Relaxed surfaces of Zr3Ni6Al2 (Im-3m)

Miller indices refer to the conventional cell with roughly a = 8.6 Å. A slab's termination, or an adsorbate's site, needn't be the most stable one. Unless it was free, the lattice is the bulk crystal's, which may come from another functional.

A (110) slab (8 Al, 24 Ni and 12 Zr atoms), relaxed in r2SCAN with the first 17 atoms held:
44
Lattice="7.3977 0 0 -2.4659 6.9746 0 0 0 25.3924" pbc="T T F"
Zr 3.844 2.513 10.164
Zr 1.088 4.462 10.164
Al 3.699 0 11.852
Ni 5.836 1.104 11.852
Zr 1.088 1.538 11.852
Al -1.233 3.487 11.852
Zr 3.844 5.436 11.852
Ni -0.904 5.87 11.852
Zr 3.844 2.513 13.54
Zr 1.088 4.462 13.54
Ni 0 0 13.765
Ni 4.932 0.087 13.916
Ni 6.494 2.296 13.916
Ni -1.562 4.679 13.916
Ni 0 6.888 13.916
Al 1.233 1.744 14.872
Al 3.699 5.231 14.872
Zr 5.964 1.014 7.641
Zr -1.032 5.961 7.641
Ni 2.466 3.487 7.88
Ni 3.472 1.228 7.958
Ni 4.932 3.292 7.958
Ni 0 3.683 7.958
Ni 1.46 5.747 7.958
Al 1.231 1.741 8.741
Al 3.701 5.234 8.741
Ni 4.948 0.075 9.788
Ni 6.511 2.284 9.788
Ni -1.579 4.69 9.788
Ni -0.016 6.9 9.788
Ni 0 0 9.908
Ni 3.328 1.138 15.853
Ni -0.037 3.517 15.853
Ni 4.968 3.458 15.853
Ni 1.604 5.837 15.853
Ni 2.466 3.487 16.002
Zr 6.017 0.977 16.228
Zr -1.085 5.998 16.228
Zr 1.427 2.019 17.779
Ni 4.018 2.39 17.755
Ni 0.914 4.585 17.755
Zr 3.504 4.956 17.779
Al 3.699 0 18.058
Al -1.233 3.487 18.058

A (100) slab (12 Al, 36 Ni and 18 Zr atoms), relaxed in r2SCAN with the first 22 atoms held:
66
Lattice="8.5422 0 0 0 8.5422 0 0 0 26.4606" pbc="T T F"
Ni 4.271 1.353 11.771
Ni 1.353 4.271 11.771
Ni 7.19 4.271 11.771
Ni 4.271 7.19 11.771
Zr 4.271 4.271 12.302
Al 2.136 2.136 12.554
Al 6.407 2.136 12.554
Al 2.136 6.407 12.554
Al 6.407 6.407 12.554
Zr 0 0 12.806
Ni 2.918 0 13.337
Ni 5.624 0 13.337
Ni 0 2.918 13.337
Ni 0 5.624 13.337
Ni 1.353 1.353 14.69
Ni 7.19 1.353 14.69
Zr 4.271 1.884 14.69
Zr 1.884 4.271 14.69
Zr 6.658 4.271 14.69
Zr 4.271 6.658 14.69
Ni 1.353 7.19 14.69
Ni 7.19 7.19 14.69
Ni 2.944 0 7.735
Ni 5.598 0 7.735
Ni 0 2.944 7.735
Ni 0 5.598 7.735
Zr 0 0 8.134
Al 2.102 2.102 8.224
Al 6.44 2.102 8.224
Al 2.102 6.44 8.224
Al 6.44 6.44 8.224
Zr 4.271 4.271 8.686
Ni 4.271 1.444 9.079
Ni 1.444 4.271 9.079
Ni 7.098 4.271 9.079
Ni 4.271 7.098 9.079
Zr 2.392 0 10.375
Zr 6.151 0 10.375
Zr 0 2.392 10.375
Ni 2.909 2.909 10.421
Ni 5.633 2.909 10.421
Ni 2.909 5.633 10.421
Ni 5.633 5.633 10.421
Zr 0 6.151 10.375
Ni 2.907 0 16.036
Ni 5.635 0 16.036
Ni 0 2.907 16.036
Ni 0 5.635 16.036
Zr 0 0 16.612
Al 2.144 2.144 16.827
Al 6.398 2.144 16.827
Al 2.144 6.398 16.827
Al 6.398 6.398 16.827
Zr 4.271 4.271 17.16
Ni 4.271 1.318 17.639
Ni 1.318 4.271 17.639
Ni 7.225 4.271 17.639
Ni 4.271 7.225 17.639
Zr 2.437 0 18.788
Zr 6.105 0 18.788
Zr 0 2.437 18.788
Zr 0 6.105 18.788
Ni 2.917 2.917 18.931
Ni 5.626 2.917 18.931
Ni 2.917 5.626 18.931
Ni 5.626 5.626 18.931

A (211) slab (12 Al, 36 Ni and 18 Zr atoms), relaxed in r2SCAN with the first 22 atoms held:
66
Lattice="7.3977 0 0 0 12.0804 0 0 0 24.5745" pbc="T T F"
Ni 2.466 2.064 10.987
Ni 2.466 10.017 10.987
Al 3.699 0 11.074
Ni 0 1.913 11.074
Al 3.699 6.04 11.074
Ni 0 10.168 11.074
Ni 4.932 2.064 11.161
Ni 4.932 10.017 11.161
Zr 6.019 4.352 12.049
Zr 6.019 7.728 12.049
Ni 5.836 0 12.179
Ni 3.37 3.977 12.266
Ni 3.37 8.104 12.266
Zr 1.088 0 12.613
Al 1.233 3.02 12.818
Al 1.233 9.06 12.818
Zr 1.378 6.04 13.024
Ni 6.494 2.064 13.37
Ni 6.494 10.017 13.37
Ni 4.028 6.04 13.457
Zr 3.844 1.688 13.587
Zr 3.844 10.392 13.587
Al 1.256 6.04 7.502
Al 1.319 0 7.612
Ni 7.393 4.086 7.689
Ni 4.856 4.178 7.689
Ni 4.856 7.902 7.689
Ni 7.393 7.994 7.689
Ni 2.418 3.932 7.866
Ni 2.418 8.149 7.866
Zr 3.539 1.727 8.641
Ni 3.369 6.04 8.642
Zr 3.539 10.353 8.641
Ni 0.957 2.046 8.767
Ni 0.957 10.035 8.767
Zr 6.004 6.04 9.036
Al 6.157 2.992 9.287
Al 6.157 9.088 9.287
Zr 6.316 0 9.603
Ni 4.035 3.981 9.915
Ni 4.035 8.1 9.915
Ni 1.54 0 9.987
Zr 1.383 4.342 10.092
Zr 1.383 7.739 10.092
Al 6.2 0 14.533
Ni 4.926 3.983 14.533
Ni 2.526 4.105 14.526
Al 6.165 6.04 14.478
Ni 2.526 7.975 14.526
Ni 4.926 8.097 14.533
Ni 0.01 3.972 14.623
Ni 0.01 8.108 14.623
Zr 1.062 1.765 15.58
Zr 1.062 10.315 15.58
Ni 5.778 2.06 15.759
Ni 0.779 6.04 15.759
Ni 5.778 10.02 15.759
Zr 3.533 6.04 16.09
Zr 4.04 0 16.366
Al 3.638 2.943 16.456
Al 3.638 9.137 16.456
Ni 1.538 4.062 16.695
Ni 1.538 8.018 16.695
Ni 6.73 0 16.768
Zr 6.363 4.328 16.867
Zr 6.363 7.753 16.867

A (111) slab (20 Al, 60 Ni and 30 Zr atoms), relaxed in r2SCAN with the first 34 atoms held:
110
Lattice="12.0804 0 0 6.0402 10.462 0 0 0 27.3295" pbc="T T F"
Ni 10.017 5.783 11.528
Ni 14.144 5.783 11.528
Ni 12.08 9.358 11.528
Ni 10.168 3.487 12.432
Ni 13.993 3.487 12.432
Ni 8.104 7.062 12.432
Ni 16.057 7.062 12.432
Ni 10.017 10.375 12.432
Ni 14.144 10.375 12.432
Ni 2.064 1.191 13.336
Ni 10.017 1.191 13.336
Ni 6.04 8.079 13.336
Zr 12.08 5.025 13.519
Zr 10.392 7.949 13.519
Zr 13.768 7.949 13.519
Al 0 0 13.665
Al 6.04 0 13.665
Al 3.02 5.231 13.665
Al 9.06 5.231 13.665
Zr 4.352 2.513 13.81
Zr 7.728 2.513 13.81
Zr 6.04 5.436 13.81
Ni 12.08 2.383 13.994
Ni 8.104 9.27 13.994
Ni 16.057 9.27 13.994
Ni 3.977 0.087 14.898
Ni 8.104 0.087 14.898
Ni 2.064 3.4 14.898
Ni 10.017 3.4 14.898
Ni 4.127 6.975 14.898
Ni 7.953 6.975 14.898
Ni 6.04 1.104 15.802
Ni 3.977 4.679 15.802
Ni 8.104 4.679 15.802
Ni 7.984 0.225 7.693
Ni 4.223 6.823 7.678
Ni 7.919 6.837 7.698
Al 6.048 3.501 8.537
Al 15.175 8.756 8.5
Ni 5.967 1.075 8.617
Al 12.075 3.435 8.617
Ni 8.164 4.646 8.639
Ni 3.93 4.663 8.642
Al 9.003 8.764 8.57
Zr 1.852 1.111 8.742
Zr 10.254 1.053 8.707
Zr 6.053 8.402 8.687
Zr 10.369 6.033 8.977
Zr 13.788 6.015 8.985
Zr 12.121 8.933 9.002
Ni 8.018 2.29 9.115
Ni 6.055 5.828 9.054
Ni 4.06 2.354 9.19
Ni 10.034 3.557 9.915
Ni 14.11 3.559 9.923
Ni 10.119 10.437 9.898
Ni 8.097 6.926 10.014
Ni 16.072 6.936 9.992
Ni 14.056 10.428 10.007
Ni 12.073 4.588 10.823
Ni 10.025 8.179 10.819
Ni 14.144 8.154 10.814
Zr 6.036 1.491 11.059
Zr 4.328 4.478 11.079
Zr 7.745 4.464 11.079
Al 3.026 1.745 11.231
Al 9.052 1.76 11.219
Al 6.04 6.948 11.218
Al 12.079 6.971 11.239
Zr 12.08 1.934 11.286
Zr 7.726 9.501 11.286
Zr 16.432 9.485 11.291
Zr 1.679 0.981 16.039
Zr 10.404 0.982 16.039
Zr 6.052 8.519 16.038
Al 6.035 3.478 16.083
Al 12.079 3.497 16.105
Al 9.067 8.699 16.111
Al 15.081 8.707 16.113
Zr 12.082 8.935 16.221
Zr 10.349 5.978 16.282
Zr 13.794 5.974 16.266
Ni 3.97 2.31 16.509
Ni 8.105 2.297 16.514
Ni 6.057 5.867 16.513
Ni 4.108 0.016 17.308
Ni 7.98 0.002 17.324
Ni 4.019 6.921 17.315
Ni 2.062 3.528 17.435
Ni 10.019 3.514 17.441
Ni 8.058 6.924 17.441
Ni 12.063 4.69 18.157
Ni 10.089 8.155 18.213
Zr 4.377 4.521 18.342
Zr 7.716 4.455 18.288
Ni 14.125 8.127 18.277
Zr 6.049 1.507 18.396
Zr 12.097 2.122 18.566
Zr 7.899 9.471 18.619
Al 2.984 1.724 18.749
Ni 14.147 5.716 18.704
Ni 9.97 5.773 18.67
Ni 12.102 9.372 18.706
Zr 16.325 9.433 18.662
Al 9.125 1.701 18.756
Al 12.085 6.981 18.797
Al 6.051 7.061 18.768
Ni 15.925 7.022 19.638
Ni 10.137 10.288 19.64
Ni 14.07 10.27 19.657

A (110) slab (16 Al, 48 Ni and 24 Zr atoms), relaxed in r2SCAN:
88
Lattice="7.3977 0 0 -2.4659 13.9493 0 0 0 27.0804" pbc="T T F"
Al 1.221 13.946 7.315
Al 1.115 3.45 7.491
Zr 6.344 1.445 7.642
Ni 1.553 1.098 7.678
Zr -1.458 12.508 7.664
Ni 3.373 12.922 7.705
Zr 3.52 2.461 9.189
Zr 6.312 4.451 9.238
Zr 1.445 11.51 9.162
Zr -1.382 9.51 9.296
Ni 4.917 13.945 9.441
Ni 1.475 4.684 9.516
Ni 2.472 6.97 9.517
Ni 4.133 11.533 9.48
Ni 2.489 0.032 9.559
Ni 4.863 0.015 9.583
Ni 0.885 2.334 9.615
Ni 0.007 6.777 9.645
Ni 4.946 7.157 9.636
Ni 3.498 9.219 9.601
Al 3.67 5.231 10.432
Al 1.275 8.715 10.437
Al 6.155 1.756 10.57
Al -1.216 12.218 10.58
Ni 2.481 10.549 11.446
Ni 3.996 1.215 11.496
Ni 2.44 3.422 11.456
Ni -0.042 3.609 11.489
Ni 5.804 5.768 11.476
Ni -0.863 8.17 11.471
Ni 4.977 10.362 11.495
Ni 0.953 12.737 11.471
Ni 4.884 3.505 11.61
Ni 0.045 10.442 11.595
Zr 1.065 6.001 11.827
Zr 3.873 7.958 11.805
Zr 3.572 12.955 11.807
Zr 1.371 0.971 11.864
Zr 5.988 1.955 13.54
Ni 3.346 2.399 13.54
Al 1.22 3.505 13.54
Ni 6.46 4.594 13.54
Zr 3.831 5.02 13.54
Al -1.225 6.973 13.54
Zr 1.104 8.932 13.54
Ni -1.523 9.357 13.54
Al 3.704 10.435 13.54
Ni 1.594 11.563 13.54
Zr -1.058 11.993 13.54
Al 1.23 13.941 13.54
Zr 1.371 0.971 15.216
Zr 1.065 6.001 15.254
Zr 3.873 7.958 15.276
Zr 3.572 12.955 15.273
Ni 4.884 3.505 15.471
Ni 0.045 10.442 15.485
Ni 3.996 1.215 15.585
Ni 2.44 3.422 15.624
Ni -0.042 3.609 15.591
Ni 5.804 5.768 15.605
Ni -0.863 8.17 15.609
Ni 4.977 10.362 15.585
Ni 2.481 10.549 15.635
Ni 0.953 12.737 15.61
Al 6.155 1.756 16.511
Al -1.216 12.218 16.5
Al 3.67 5.231 16.648
Al 1.275 8.715 16.643
Ni 0.007 6.777 17.436
Ni 4.946 7.157 17.444
Ni 2.489 0.032 17.521
Ni 4.863 0.015 17.498
Ni 0.885 2.334 17.465
Ni 3.498 9.219 17.479
Ni 1.475 4.684 17.565
Ni 2.472 6.97 17.563
Ni 4.133 11.533 17.601
Ni 4.917 13.945 17.64
Zr 6.312 4.451 17.843
Zr -1.382 9.51 17.785
Zr 3.52 2.461 17.892
Zr 1.445 11.51 17.918
Ni 1.553 1.098 19.403
Zr 6.344 1.445 19.439
Zr -1.458 12.508 19.417
Ni 3.373 12.922 19.375
Al 1.115 3.45 19.589
Al 1.221 13.946 19.765
